Relaxed structures: Na2TiF6

In Na2TiF6, a fraction x of the Na atoms was replaced by Cu. Every composition used one cell of 9 atoms with 2 of these sites, and the atoms and the lattice relaxed.

Na2TiF6 (P-31m), relaxed in HSE06 (VASP):
{"group": "P-31m", "cell": {"a": 5.401, "c": 4.656}, "sites": [["F", "6k", 0, 0.2849, 0.2695], ["Na", "2c", "1/3", "2/3", 0], ["Ti", "1b", 0, 0, 0.5]]}

Na2TiF6 (P-31m), relaxed in MS1 (VASP):
{"group": "P-31m", "cell": {"a": 5.384, "c": 4.652}, "sites": [["F", "6k", 0, 0.2882, 0.2674], ["Na", "2c", "1/3", "2/3", 0], ["Ti", "1b", 0, 0, 0.5]]}

Na2TiF6 (P-31m), relaxed in PBEsol+U (SIESTA):
{"group": "P-31m", "cell": {"a": 5.433, "c": 4.577}, "sites": [["F", "6k", 0, 0.288, 0.2655], ["Na", "2c", "1/3", "2/3", 0], ["Ti", "1b", 0, 0, 0.5]]}

NaCuTiF6 (P312), relaxed in PBEsol (VASP):
{"group": "P312", "cell": {"a": 5.226, "c": 4.61}, "sites": [["Cu", "1c", "1/3", "2/3", 0], ["F", "6l", 0.0141, 0.304, 0.2634], ["Na", "1e", "2/3", "1/3", 0], ["Ti", "1b", 0, 0, 0.5]]}

NaCuTiF6 (P312), relaxed in r2SCAN (VASP):
{"group": "P312", "cell": {"a": 5.211, "c": 4.61}, "sites": [["Cu", "1c", "1/3", "2/3", 0], ["F", "6l", 0.0101, 0.3033, 0.2632], ["Na", "1e", "2/3", "1/3", 0], ["Ti", "1b", 0, 0, 0.5]]}

NaCuTiF6 (P312), relaxed in MS1 (VASP):
{"group": "P312", "cell": {"a": 5.261, "c": 4.654}, "sites": [["Cu", "1c", "1/3", "2/3", 0], ["F", "6l", 0.0099, 0.3014, 0.2639], ["Na", "1e", "2/3", "1/3", 0], ["Ti", "1b", 0, 0, 0.5]]}

NaCuTiF6 (P312), relaxed in PBEsol+U (SIESTA):
{"group": "P312", "cell": {"a": 5.282, "c": 4.59}, "sites": [["Cu", "1c", "1/3", "2/3", 0], ["F", "6l", 0.0094, 0.3009, 0.2636], ["Na", "1e", "2/3", "1/3", 0], ["Ti", "1b", 0, 0, 0.5]]}

Cu2TiF6 (P-31m), unstable to distortion according to a learned potential, relaxed in HSE06 (VASP):
{"group": "P-31m", "cell": {"a": 5.201, "c": 4.741}, "sites": [["Cu", "2c", "1/3", "2/3", 0], ["F", "6k", 0, 0.2946, 0.2699], ["Ti", "1b", 0, 0, 0.5]]}

Cu2TiF6 (P-31m), unstable to distortion according to a learned potential, relaxed in PBEsol (VASP):
{"group": "P-31m", "cell": {"a": 5.057, "c": 4.736}, "sites": [["Cu", "2c", "1/3", "2/3", 0], ["F", "6k", 0, 0.3063, 0.2646], ["Ti", "1b", 0, 0, 0.5]]}

Cu2TiF6 (P-31m), unstable to distortion according to a learned potential, relaxed in MS1 (VASP):
{"group": "P-31m", "cell": {"a": 5.13, "c": 4.772}, "sites": [["Cu", "2c", "1/3", "2/3", 0], ["F", "6k", 0, 0.3034, 0.2652], ["Ti", "1b", 0, 0, 0.5]]}
